Relaxed surfaces of Ta9VO25 (I-4)

Miller indices refer to the conventional cell with roughly a = 15.8 Å, c = 3.8 Å. A slab's termination, or an adsorbate's site, needn't be the most stable one. Unless it was free, the lattice is the bulk crystal's, which may come from another functional.

A (101) slab (75 O, 27 Ta and 3 V atoms), relaxed in r2SCAN with the first 37 atoms held:
105
Lattice="11.2887 0 0 0.3245 11.2841 0 0 0 26.2253" pbc="T T F"
O 5.653 3.902 11.17
O 11.289 10.969 11.336
O 5.296 6.737 11.588
O 4.003 9.321 11.765
O 8.84 5.111 11.876
Ta 6.12 8.544 11.982
O 7.785 7.813 12.142
O 1.208 3.649 12.266
V 5.32 5.169 12.266
Ta 9.685 7.144 12.371
O 6.648 10.334 12.415
O 11.408 6.331 12.514
O 5.035 1.656 12.615
Ta 7.093 0.752 12.818
Ta 1.924 5.739 12.766
O 10.266 8.834 12.766
O 3.753 4.881 12.884
O 8.8 0.121 13.002
O 2.606 7.383 13.171
Ta 10.964 10.653 13.196
O 7.703 2.634 13.255
O 6.577 5.157 13.423
O 1.515 9.902 13.39
O 0.049 1.189 13.626
Ta 8.388 4.281 13.647
Ta 3.22 9.269 13.586
O 10.205 3.7 13.828
O 5.277 8.364 13.795
Ta 0.633 2.881 14.008
O 3.983 10.965 14.027
O 9.111 6.377 14.107
O 2.536 2.215 14.216
Ta 4.199 1.483 14.389
O 1.479 4.915 14.498
O 6.309 0.699 14.646
O 5.004 3.271 14.889
O 10.64 10.338 15.056
O 6.249 5.018 6.948
O 6.175 7.686 7.435
V 5.925 6.038 8.1
O 8.565 8.593 8.158
O 7.323 11.139 8.152
O 9.528 5.913 8.265
O 0.749 7.092 8.294
Ta 6.719 9.292 8.325
O 4.785 9.858 8.266
O 4.126 5.935 8.422
O 1.718 4.479 8.65
Ta 10.217 7.739 8.682
O 10.969 9.53 8.908
O 5.76 2.192 9.003
Ta 2.38 6.362 9.048
O 9.411 0.748 9.109
Ta 7.565 1.445 9.123
O 8.316 3.262 9.142
O 2.083 10.724 9.332
O 7.091 5.755 9.395
O 0.608 1.84 9.635
O 2.983 8.094 9.604
Ta 11.452 11.281 9.57
Ta 8.923 4.929 9.763
Ta 3.683 9.924 9.787
O 10.701 4.29 10.148
O 6.358 8.946 10.081
Ta 1.183 3.538 10.171
O 4.215 0.303 10.394
O 3.112 2.87 10.427
O 9.823 7.201 10.402
Ta 4.746 2.11 10.632
O 2.101 5.666 10.788
O 7.139 1.185 10.895
O 4.84 6.044 15.441
O 3.301 8.684 15.46
O 8.288 4.327 15.589
Ta 5.545 8.007 15.796
O 7.225 7.279 15.922
O 0.587 2.96 16.008
V 4.789 4.497 16.102
O 10.849 5.721 16.226
Ta 9.089 6.578 16.172
O 5.977 9.827 16.187
O 3.881 0.956 16.273
Ta 6.566 0.224 16.63
Ta 1.291 5.072 16.605
O 9.717 8.193 16.65
O 3.207 4.272 16.678
O 7.235 2.04 16.911
O 8.492 10.764 16.899
O 1.024 9.254 17.068
Ta 2.695 8.467 17.202
Ta 10.455 10.023 17.164
O 10.916 0.625 17.326
Ta 7.96 3.769 17.315
O 6.039 4.321 17.344
O 2.011 6.693 17.269
O 4.589 7.837 17.432
Ta 0.172 2.325 17.728
O 8.509 5.606 17.732
Ta 3.518 0.553 18.006
O 9.646 2.998 17.993
O 0.874 4.183 18.177
O 3.289 10.101 18.203
O 5.396 0.505 18.3
O 1.997 1.637 18.421
O 10.259 9.858 18.884

A (100) slab (50 O, 18 Ta and 2 V atoms), relaxed in r2SCAN:
70
Lattice="3.828 0 0 0 15.7336 0 0 0 33.5114" pbc="T T F"
O 1.905 13.622 7.177
Ta 3.819 13.83 7.794
O 3.813 15.515 8.346
O 1.895 1.596 8.945
O 3.824 12.817 9.269
Ta 3.81 1.644 9.443
O 3.803 3.47 9.737
O 1.908 5.135 10.657
Ta 0.04 4.983 11.045
O 1.913 12.007 11.036
O 3.815 0.961 11.109
Ta 3.825 12.361 11.308
O 3.779 6.874 11.469
O 1.987 8.863 11.857
O 3.823 14.034 11.903
V 2.91 7.842 12.65
O 0.028 4.211 12.676
Ta 3.808 0.096 12.935
O 1.903 15.72 12.858
O 0.009 11.391 12.967
O 1.962 6.74 13.648
O 3.819 1.804 13.784
O 3.788 8.811 13.864
Ta 0.009 3.487 14.591
Ta 0.016 10.558 14.648
O 1.928 3.991 14.658
O 3.822 14.868 14.652
O 1.907 10.377 15.134
O 0.013 5.575 15.285
Ta 1.905 6.096 15.489
O 3.799 12.304 15.574
O 0.034 2.758 16.309
O 1.9 7.735 16.281
Ta 3.821 14.034 16.292
O 3.819 9.675 16.676
O 1.905 13.926 16.835
O 3.814 0.132 17.231
O 1.948 5.109 17.202
Ta 1.907 9.566 17.219
O 1.885 11.296 17.937
Ta 3.819 1.771 18.022
O 1.927 2.292 18.227
O 3.821 13.224 18.377
O 0.014 3.875 18.853
Ta 1.923 4.38 18.921
O 1.908 8.732 18.859
Ta 1.93 13.042 18.864
O 1.874 14.789 19.648
O 1.905 6.063 19.727
O 0.048 1.127 19.863
O 1.923 12.209 20.544
Ta 1.894 7.771 20.577
O 3.817 7.881 20.653
O 1.942 3.656 20.835
V 0.996 0.025 20.862
O 1.909 9.567 21.608
O 0.073 14.737 21.655
O 1.865 0.993 22.042
Ta 1.911 11.239 22.204
O 1.901 6.906 22.402
Ta 1.954 2.884 22.466
O 3.827 11.593 22.475
O 3.822 2.732 22.854
O 1.889 4.397 23.775
Ta 1.896 6.223 24.069
O 1.91 10.784 24.243
O 3.809 6.271 24.567
O 1.899 8.086 25.166
Ta 1.905 9.77 25.717
O 3.819 9.978 26.334

A (101) slab (75 O, 27 Ta and 3 V atoms), relaxed in r2SCAN with the first 37 atoms held:
105
Lattice="11.2887 0 0 0.3245 11.2841 0 0 0 25.8151" pbc="T T F"
O 6.958 1.329 10.926
O 5.653 3.902 11.17
O 11.289 10.969 11.336
O 5.296 6.737 11.588
O 4.003 9.321 11.765
O 8.84 5.111 11.876
Ta 6.12 8.544 11.982
O 7.785 7.813 12.142
O 1.208 3.649 12.266
V 5.32 5.169 12.266
Ta 9.685 7.144 12.371
O 6.648 10.334 12.415
O 11.408 6.331 12.514
O 5.035 1.656 12.615
Ta 7.093 0.752 12.818
Ta 1.924 5.739 12.766
O 10.266 8.834 12.766
O 3.753 4.881 12.884
O 8.8 0.121 13.002
O 2.606 7.383 13.171
Ta 10.964 10.653 13.196
O 7.703 2.634 13.255
O 6.577 5.157 13.423
O 1.515 9.902 13.39
O 0.049 1.189 13.626
Ta 8.388 4.281 13.647
Ta 3.22 9.269 13.586
O 10.205 3.7 13.828
O 5.277 8.364 13.795
Ta 0.633 2.881 14.008
O 3.983 10.965 14.027
O 9.111 6.377 14.107
O 2.536 2.215 14.216
Ta 4.199 1.483 14.389
O 1.479 4.915 14.498
O 6.309 0.699 14.646
O 5.004 3.271 14.889
O 6.271 5.029 6.954
O 11.129 0.204 7.427
O 6.196 7.693 7.448
V 5.937 6.045 8.101
O 9.541 5.875 8.225
O 8.568 8.589 8.201
O 4.818 9.864 8.225
O 7.313 11.145 8.166
O 0.764 7.09 8.305
Ta 6.729 9.305 8.329
O 4.132 5.944 8.409
O 1.735 4.511 8.657
Ta 10.238 7.773 8.728
O 5.685 2.207 8.948
O 8.298 3.262 9.045
Ta 2.39 6.371 9.04
Ta 11.161 0.061 9.148
Ta 7.585 1.45 9.135
O 10.944 9.396 9.19
O 9.259 0.728 9.405
O 7.091 5.761 9.414
O 2.132 10.698 9.355
O 0.615 1.879 9.649
O 3.031 8.082 9.627
Ta 8.941 4.928 9.675
Ta 3.702 9.916 9.744
Ta 1.184 3.528 10.146
O 6.322 8.954 10.113
O 10.699 4.298 10.178
O 4.235 0.279 10.419
O 3.109 2.893 10.437
O 9.764 7.087 10.428
Ta 4.751 2.088 10.551
O 2.12 5.716 10.832
O 10.751 10.404 15.234
O 4.863 6.061 15.503
O 3.202 8.762 15.519
O 8.324 4.381 15.622
Ta 5.561 8.01 15.732
O 7.241 7.327 15.899
O 0.533 2.85 16.045
V 4.798 4.478 16.096
Ta 9.101 6.587 16.145
O 6.027 9.815 16.203
O 3.733 0.949 16.285
O 10.857 5.747 16.255
Ta 1.305 5.062 16.54
Ta 6.631 0.215 16.606
O 3.214 4.26 16.683
O 9.714 8.236 16.744
O 7.348 2.013 16.872
Ta 10.525 10.069 16.94
O 8.555 10.709 17.064
O 2.002 6.69 17.192
Ta 2.738 8.457 17.242
Ta 7.965 3.788 17.307
O 6.047 4.263 17.359
O 4.551 7.865 17.445
O 0.909 9.23 17.4
O 10.797 0.525 17.679
O 8.508 5.65 17.722
Ta 0.162 2.35 17.779
Ta 3.512 0.58 18.012
O 9.651 3.027 18.046
O 5.438 0.54 18.197
O 0.881 4.15 18.16
O 3.281 10.127 18.227
O 1.974 1.63 18.47

A (211) slab (100 O, 36 Ta and 4 V atoms), relaxed in r2SCAN with the first 51 atoms held:
140
Lattice="11.2887 0 0 -0.9736 12.4818 0 0 0 28.2287" pbc="T T F"
O 4.316 0.722 11.731
O 0.866 11.994 11.897
O 9.617 10.764 12.033
Ta 8.391 5.913 12.073
V 4.995 6.669 12.135
O 7.13 9.588 12.171
O 4.662 8.34 12.26
O 1.476 6.948 12.413
Ta 2.573 11.597 12.421
O 10.196 5.587 12.628
O 7.709 4.352 12.728
Ta 9.033 9.178 12.734
O 5.039 3.192 12.811
O 10.964 0.855 12.975
O 4.631 10.992 13.123
Ta 0.631 5.02 13.228
O 1.963 9.825 13.192
O -0.539 8.628 13.367
Ta 7.095 2.589 13.518
O 5.019 5.813 13.614
O 8.187 7.253 13.554
O 2.53 4.619 13.811
O 0.049 3.428 13.918
Ta 1.278 8.269 13.859
O 8.8 2.198 14.054
O 6.332 0.966 14.175
O 2.708 12.261 14.285
Ta 4.195 4.128 14.374
O 3.089 7.699 14.561
O 8.458 9.6 14.592
Ta 10.64 1.71 14.657
O 0.555 6.311 14.739
O 5.913 8.242 14.83
O 6.312 3.633 15.011
Ta 4.818 11.784 14.958
O 3.667 2.433 15.094
O 1.19 1.222 15.26
Ta 7.742 7.623 15.435
O 8.968 12.474 15.396
V 4.346 8.379 15.497
O 6.481 11.299 15.534
O 4.013 10.05 15.623
Ta 2.898 0.826 15.784
O 0.826 8.658 15.776
O 9.547 7.298 15.991
O 7.06 6.062 16.09
Ta 8.384 10.888 16.097
O 4.389 4.903 16.174
O 10.315 2.566 16.338
O 4.955 0.22 16.486
O 1.314 11.535 16.555
O 6.587 7.729 6.022
O 5.465 2.322 7.139
O 7.698 3.952 7.541
O 5.485 5.494 7.519
Ta 6.04 7.392 7.614
O 4.425 8.466 7.717
Ta 5.746 0.538 7.934
V 6.023 3.874 7.89
O 9.619 5.927 7.936
O 3.94 11.368 7.947
O 2.162 2.299 8.097
Ta -0.112 10.444 8.153
O 7.554 0.34 8.261
O 1.612 10.029 8.268
O 10.148 8.96 8.37
O 10.972 3.577 8.725
O 7.626 7.622 8.66
Ta 9.249 4.159 8.805
O 2.061 5.088 9.1
Ta 3.569 9.529 9.091
Ta 9.52 7.26 9.27
Ta 1.533 3.176 9.461
O 5.771 3.658 9.518
O -0.477 11.484 9.513
O 5.5 1.135 9.601
O 8.498 2.642 9.613
O 0.057 6.986 9.848
O 2.638 8.065 9.774
O 5.317 9.377 9.834
Ta 7.849 0.849 10.211
O 8.901 5.411 10.216
O 0.719 1.673 10.503
O 3.244 2.978 10.537
Ta 1.818 6.355 10.463
O 9.552 0.331 10.558
O 3.325 10.607 10.833
O 6.078 11.767 10.866
Ta 4.85 2.376 11.095
O 3.762 6.033 11.136
O 9.045 7.829 11.148
Ta 0.066 0.129 11.362
O 1.124 4.675 11.364
O 6.536 6.438 11.398
O 6.946 1.936 11.611
Ta 5.475 10.064 11.633
Ta -0.041 6.732 16.638
O 10.062 10.262 16.638
Ta 6.504 4.252 16.899
O 4.332 7.506 16.961
O 7.543 8.974 16.973
O 1.865 6.33 17.15
Ta 0.622 9.987 17.181
O 8.179 3.875 17.395
O 10.709 5.174 17.364
O 5.698 2.631 17.483
O 2.936 1.455 17.648
Ta 3.49 5.801 17.743
O 7.823 11.391 17.929
Ta 10.015 3.445 18.241
O -0.085 8.102 18.164
O 2.141 9.508 18.288
O 5.729 5.254 18.425
O 5.212 9.745 18.384
Ta 5.13 1.077 18.48
O 2.95 4.159 18.623
O 9.329 1.599 18.692
O 0.582 2.82 18.731
O -0.151 11.088 18.749
Ta 7.069 9.457 18.94
O 3.429 11.847 19.048
Ta 2.336 2.42 19.133
V 3.628 10.114 19.08
O 6.8 0.741 19.286
Ta 8.588 0.077 19.393
O 3.723 6.654 19.458
O 8.934 9.143 19.525
O 4.219 2.031 19.775
O 9.559 4.17 19.757
O 6.605 7.893 19.882
Ta 5.519 6.337 20
Ta -0.625 8.683 19.992
O 6.935 10.837 20.192
O 1.753 0.925 20.376
Ta -0.315 11.871 20.371
O 3.611 9.628 20.585
O 9.19 12.351 20.579
O 10.564 7.281 20.964
O -0.03 10.202 21.19
O 5.603 5.485 21.493
